Relaxed structures from a DFT study of GaMe3 adsorbed on β-Si3N4(0001) with 6.0 F and 6.0 NH per nm²

They can include metastable forms and reference structures, such as a clean host or a free molecule. Learned potentials proposed many of the starting structures, and made any amorphous part.

A slab (C3F9GaH36N60Si45), relaxed in r2SCAN+rVV10 with the first 60 atoms held:
154
Lattice="13.1581 0 0 -6.5791 11.3953 0 0 0 29" pbc="T T F"
H 10.907 0.976 5
H 6.859 1.361 5
H 1.971 1.461 5
H 4.328 4.775 5
H 0.28 5.159 5
H 8.55 5.26 5
H -2.251 8.573 5
H 6.859 8.957 5
H 1.971 9.058 5
H 4.546 1.866 5.36
H -0.657 2.727 5.36
H 9.268 3.005 5.359
H -2.033 5.664 5.36
H 5.922 6.525 5.36
H 2.689 6.803 5.359
H 4.546 9.463 5.36
H -0.657 10.323 5.36
H -3.89 10.602 5.359
N 8.772 0 6.197
Si 10.487 0.212 6.197
Si 7.731 1.379 6.197
Si 1.52 2.207 6.197
N -0.203 2.392 6.197
N 4.609 2.426 6.197
N 8.752 2.779 6.197
N 2.193 3.798 6.197
Si 3.908 4.011 6.197
Si 1.152 5.177 6.197
Si 8.099 6.006 6.197
N -1.97 6.225 6.197
N 6.376 6.191 6.197
N 2.173 6.577 6.197
N -4.386 7.597 6.197
Si -2.672 7.809 6.197
Si 7.731 8.975 6.197
Si 1.52 9.804 6.197
N -0.203 9.989 6.197
N 4.609 10.023 6.197
N -4.406 10.375 6.197
N 4.386 0 7.649
N 10.985 1.02 7.649
N 1.97 1.372 7.649
N 6.782 1.406 7.649
Si 5.059 1.591 7.649
Si -1.152 2.42 7.649
Si 9.251 3.586 7.649
N -2.193 3.799 7.649
N 4.406 4.818 7.649
N 0.203 5.205 7.649
N 8.549 5.171 7.649
Si -1.52 5.389 7.649
Si 5.427 6.218 7.649
Si 2.672 7.384 7.649
N 4.386 7.597 7.649
N -2.173 8.617 7.649
N 1.97 8.969 7.649
N 6.782 9.003 7.649
Si 5.059 9.188 7.649
Si -1.152 10.017 7.649
Si -3.908 11.183 7.649
N 8.772 -0.001 9.105
Si 10.488 0.201 9.087
Si 7.738 1.386 9.092
Si 1.51 2.211 9.092
N -0.219 2.387 9.104
N 4.621 2.417 9.104
N 8.756 2.794 9.106
N 2.193 3.799 9.103
Si 3.909 4.001 9.093
Si 1.159 5.184 9.093
Si 8.089 6.009 9.093
N -1.958 6.214 9.105
N 6.361 6.186 9.105
N 2.176 6.593 9.105
N -4.386 7.596 9.104
Si -2.67 7.799 9.092
Si 7.739 8.982 9.092
Si 1.509 9.807 9.093
N -0.219 9.983 9.104
N 4.621 10.013 9.105
N -4.404 10.391 9.104
N 10.949 1.03 10.529
N 1.995 1.398 10.534
N 6.792 1.368 10.534
N 4.37 4.829 10.536
N 0.213 5.17 10.536
N 8.574 5.197 10.537
N -2.21 8.625 10.536
N 1.994 8.996 10.538
N 6.793 8.969 10.536
Si 5.075 1.589 10.57
Si -1.159 2.409 10.573
Si 9.243 3.601 10.575
Si -1.503 5.388 10.572
Si 5.417 6.205 10.572
Si 2.664 7.4 10.572
Si 5.077 9.185 10.572
Si -1.164 10.003 10.57
Si -3.915 11.199 10.57
N 4.385 0 10.672
N -2.193 3.797 10.677
N 4.386 7.598 10.675
N -0.136 2.352 11.947
N 4.613 2.502 11.944
N 8.682 2.743 11.949
N 6.438 6.152 11.946
N -1.968 6.299 11.946
N 2.107 6.543 11.946
N -0.144 9.95 11.946
N 4.613 10.1 11.948
N -4.472 10.34 11.944
Si 10.453 0.223 11.956
Si 7.72 1.351 11.982
Si 1.552 2.218 11.98
Si 3.886 4.031 11.982
Si 1.147 5.149 11.982
Si 8.125 6.016 11.982
Si -2.694 7.828 11.982
Si 7.726 8.947 11.982
Si 1.54 9.811 11.983
N 8.768 -0.001 12.139
N 2.194 3.8 12.133
N -4.386 7.597 12.133
H 4.637 1.98 12.811
H -0.582 2.632 12.813
H 9.089 3.042 12.827
H -1.941 5.777 12.813
H 5.972 6.385 12.814
H 2.549 6.825 12.813
H 4.622 9.582 12.819
H -0.611 10.186 12.812
H -4.034 10.627 12.811
F 10.928 1.11 13.213
F 6.751 1.315 13.247
F 2.069 1.392 13.242
F 4.346 4.875 13.253
F 0.185 5.125 13.252
F 8.627 5.196 13.254
F -2.235 8.671 13.254
F 6.766 8.926 13.254
F 2.038 8.992 13.256
H 0.308 1.589 15.132
H -0.575 3.134 15.132
H 8.437 1.641 15.21
H 9.356 3.163 15.2
H 3.486 10.18 15.156
H 5.268 10.179 15.186
Ga 10.956 1.165 15.558
C -0.501 2.15 15.605
C 4.369 10.597 15.647
C 9.273 2.177 15.664
H -0.202 2.331 16.642
H 9.007 2.352 16.711
H 4.349 10.25 16.683

A slab (C3F9GaH36N60Si45), relaxed in r2SCAN+rVV10 with the first 60 atoms held:
154
Lattice="13.1581 0 0 -6.5791 11.3953 0 0 0 29" pbc="T T F"
H 10.907 0.976 5
H 6.859 1.361 5
H 1.971 1.461 5
H 4.328 4.775 5
H 0.28 5.159 5
H 8.55 5.26 5
H -2.251 8.573 5
H 6.859 8.957 5
H 1.971 9.058 5
H 4.546 1.866 5.36
H -0.657 2.727 5.36
H 9.268 3.005 5.359
H -2.033 5.664 5.36
H 5.922 6.525 5.36
H 2.689 6.803 5.359
H 4.546 9.463 5.36
H -0.657 10.323 5.36
H -3.89 10.602 5.359
N 8.772 0 6.197
Si 10.487 0.212 6.197
Si 7.731 1.379 6.197
Si 1.52 2.207 6.197
N -0.203 2.392 6.197
N 4.609 2.426 6.197
N 8.752 2.779 6.197
N 2.193 3.798 6.197
Si 3.908 4.011 6.197
Si 1.152 5.177 6.197
Si 8.099 6.006 6.197
N -1.97 6.225 6.197
N 6.376 6.191 6.197
N 2.173 6.577 6.197
N -4.386 7.597 6.197
Si -2.672 7.809 6.197
Si 7.731 8.975 6.197
Si 1.52 9.804 6.197
N -0.203 9.989 6.197
N 4.609 10.023 6.197
N -4.406 10.375 6.197
N 4.386 0 7.649
N 10.985 1.02 7.649
N 1.97 1.372 7.649
N 6.782 1.406 7.649
Si 5.059 1.591 7.649
Si -1.152 2.42 7.649
Si 9.251 3.586 7.649
N -2.193 3.799 7.649
N 4.406 4.818 7.649
N 0.203 5.205 7.649
N 8.549 5.171 7.649
Si -1.52 5.389 7.649
Si 5.427 6.218 7.649
Si 2.672 7.384 7.649
N 4.386 7.597 7.649
N -2.173 8.617 7.649
N 1.97 8.969 7.649
N 6.782 9.003 7.649
Si 5.059 9.188 7.649
Si -1.152 10.017 7.649
Si -3.908 11.183 7.649
N 8.772 0 9.104
Si 10.489 0.201 9.092
Si 7.739 1.385 9.088
Si 1.51 2.21 9.093
N -0.219 2.385 9.104
N 4.622 2.416 9.104
N 8.755 2.794 9.103
N 2.193 3.798 9.103
Si 3.909 4 9.092
Si 1.16 5.183 9.092
Si 8.088 6.011 9.092
N -1.958 6.215 9.103
N 6.36 6.186 9.104
N 2.176 6.593 9.104
N -4.386 7.598 9.103
Si -2.669 7.8 9.093
Si 7.739 8.983 9.093
Si 1.509 9.807 9.093
N -0.219 9.985 9.106
N 4.621 10.012 9.105
N -4.403 10.392 9.105
N 10.949 1.026 10.537
N 1.992 1.397 10.538
N 6.792 1.374 10.533
N 4.372 4.825 10.536
N 0.214 5.17 10.535
N 8.573 5.197 10.535
N -2.208 8.624 10.538
N 1.995 8.996 10.537
N 6.794 8.97 10.538
Si 5.072 1.59 10.573
Si -1.164 2.405 10.569
Si 9.246 3.606 10.565
Si -1.502 5.385 10.567
Si 5.417 6.204 10.572
Si 2.665 7.4 10.571
Si 5.078 9.185 10.572
Si -1.163 10.003 10.574
Si -3.916 11.198 10.575
N 4.385 0.001 10.675
N -2.193 3.797 10.666
N 4.386 7.596 10.673
N -0.146 2.355 11.944
N 4.605 2.499 11.949
N 8.694 2.745 11.941
N 6.438 6.148 11.946
N -1.971 6.29 11.941
N 2.106 6.543 11.945
N 4.613 10.095 11.948
Si 10.468 0.227 11.983
Si 7.743 1.35 11.958
Si 1.54 2.219 11.981
Si 3.881 4.031 11.981
Si 1.146 5.15 11.981
Si 8.125 6.015 11.982
Si -2.693 7.819 11.98
Si 7.729 8.947 11.985
Si 1.543 9.812 11.984
N -0.143 9.953 11.95
N -4.465 10.339 11.951
N 2.19 3.799 12.132
N -4.386 7.594 12.133
N 2.194 11.393 12.134
H 4.55 1.953 12.802
H -0.612 2.591 12.811
H 9.143 3.018 12.806
H -1.932 5.773 12.81
H 5.971 6.375 12.815
H 2.55 6.823 12.811
H 4.646 9.574 12.816
H -0.618 10.147 12.825
H -4.01 10.609 12.817
F 6.77 1.351 13.236
F 4.335 4.886 13.247
F 10.92 1.074 13.256
F 2.031 1.404 13.256
F 0.185 5.128 13.253
F 8.624 5.191 13.253
F -2.22 8.643 13.257
F 6.766 8.92 13.254
F 2.044 8.994 13.256
H 4.41 0.053 13.845
C 4.515 0.014 14.936
H -2.006 10.356 15.212
H 6.731 3.509 15.253
H 3.597 0.435 15.352
H 4.978 3.373 15.441
H 1.274 10.537 15.449
Ga 6.107 1.045 15.496
H 8.644 0.709 15.693
C 5.936 2.979 15.783
C 7.769 0.108 15.951
H 6.038 3.224 16.843
H 1.235 11.316 17.028

A slab (C3F9GaH36N60Si45), relaxed in r2SCAN+rVV10 with the first 60 atoms held:
154
Lattice="13.1581 0 0 -6.5791 11.3953 0 0 0 29" pbc="T T F"
H 10.907 0.976 5
H 6.859 1.361 5
H 1.971 1.461 5
H 4.328 4.775 5
H 0.28 5.159 5
H 8.55 5.26 5
H -2.251 8.573 5
H 6.859 8.957 5
H 1.971 9.058 5
H 4.546 1.866 5.36
H -0.657 2.727 5.36
H 9.268 3.005 5.359
H -2.033 5.664 5.36
H 5.922 6.525 5.36
H 2.689 6.803 5.359
H 4.546 9.463 5.36
H -0.657 10.323 5.36
H -3.89 10.602 5.359
N 8.772 0 6.197
Si 10.487 0.212 6.197
Si 7.731 1.379 6.197
Si 1.52 2.207 6.197
N -0.203 2.392 6.197
N 4.609 2.426 6.197
N 8.752 2.779 6.197
N 2.193 3.798 6.197
Si 3.908 4.011 6.197
Si 1.152 5.177 6.197
Si 8.099 6.006 6.197
N -1.97 6.225 6.197
N 6.376 6.191 6.197
N 2.173 6.577 6.197
N -4.386 7.597 6.197
Si -2.672 7.809 6.197
Si 7.731 8.975 6.197
Si 1.52 9.804 6.197
N -0.203 9.989 6.197
N 4.609 10.023 6.197
N -4.406 10.375 6.197
N 4.386 0 7.649
N 10.985 1.02 7.649
N 1.97 1.372 7.649
N 6.782 1.406 7.649
Si 5.059 1.591 7.649
Si -1.152 2.42 7.649
Si 9.251 3.586 7.649
N -2.193 3.799 7.649
N 4.406 4.818 7.649
N 0.203 5.205 7.649
N 8.549 5.171 7.649
Si -1.52 5.389 7.649
Si 5.427 6.218 7.649
Si 2.672 7.384 7.649
N 4.386 7.597 7.649
N -2.173 8.617 7.649
N 1.97 8.969 7.649
N 6.782 9.003 7.649
Si 5.059 9.188 7.649
Si -1.152 10.017 7.649
Si -3.908 11.183 7.649
N 8.772 0 9.104
Si 10.488 0.202 9.089
Si 7.738 1.386 9.092
Si 1.509 2.211 9.093
N -0.22 2.386 9.105
N 4.62 2.415 9.104
N 8.757 2.794 9.106
N 2.192 3.798 9.104
Si 3.908 4 9.092
Si 1.159 5.184 9.093
Si 8.089 6.009 9.093
N -1.958 6.213 9.106
N 6.361 6.185 9.103
N 2.176 6.593 9.103
N -4.386 7.596 9.103
Si -2.669 7.798 9.093
Si 7.74 8.982 9.092
Si 1.508 9.808 9.092
N -0.22 9.984 9.105
N 4.622 10.014 9.103
N -4.403 10.392 9.105
N 10.951 1.029 10.534
N 1.988 1.397 10.539
N 6.792 1.369 10.534
N 4.371 4.827 10.535
N 0.214 5.174 10.538
N 8.572 5.197 10.539
N -2.209 8.623 10.538
N 1.994 8.997 10.536
N 6.794 8.97 10.536
Si 5.075 1.588 10.57
Si -1.161 2.41 10.573
Si 9.242 3.603 10.575
Si -1.503 5.39 10.576
Si 5.416 6.204 10.568
Si 2.667 7.403 10.566
Si 5.08 9.183 10.566
Si -1.165 10.002 10.572
Si -3.917 11.199 10.573
N 4.384 0 10.673
N -2.194 3.799 10.675
N 4.387 7.598 10.665
N 4.611 2.5 11.944
N 6.434 6.157 11.942
N 2.119 6.547 11.941
N -0.144 9.948 11.947
N 4.609 10.091 11.941
N -4.474 10.342 11.948
Si 10.455 0.216 11.96
Si 7.721 1.351 11.981
Si 1.545 2.222 11.983
N -0.143 2.365 11.951
N 8.685 2.743 11.95
Si 3.887 4.029 11.981
Si 1.155 5.157 11.979
Si 8.12 6.019 11.982
N -1.97 6.295 11.952
Si -2.694 7.825 11.985
Si 7.725 8.948 11.983
Si 1.541 9.811 11.982
N 8.769 -0.001 12.132
N 2.194 3.802 12.132
N 8.77 7.597 12.134
H 4.637 1.978 12.811
H -0.588 2.697 12.8
H 9.078 3.063 12.828
H -1.947 5.771 12.821
H 5.966 6.384 12.811
H 2.55 6.836 12.81
H 4.639 9.572 12.81
H -0.61 10.18 12.815
H -4.04 10.63 12.816
F 10.939 1.051 13.245
F 6.751 1.321 13.243
F 2.047 1.403 13.255
F 4.349 4.87 13.254
F 0.21 5.152 13.257
F 8.598 5.197 13.259
F -2.236 8.671 13.255
F 6.761 8.926 13.253
F 2.045 8.998 13.257
H 10.942 3.787 13.8
C -2.108 3.724 14.89
H -1.128 4.128 15.143
H 0.085 1.028 15.328
H 10.283 4.375 15.314
H 8.865 0.183 15.434
H 8.231 1.835 15.358
Ga 10.818 1.853 15.486
C 8.996 1.201 15.809
H 5.611 11.108 15.873
C 12.389 0.782 15.963
H 8.804 1.173 16.885
H -0.471 0.975 16.997
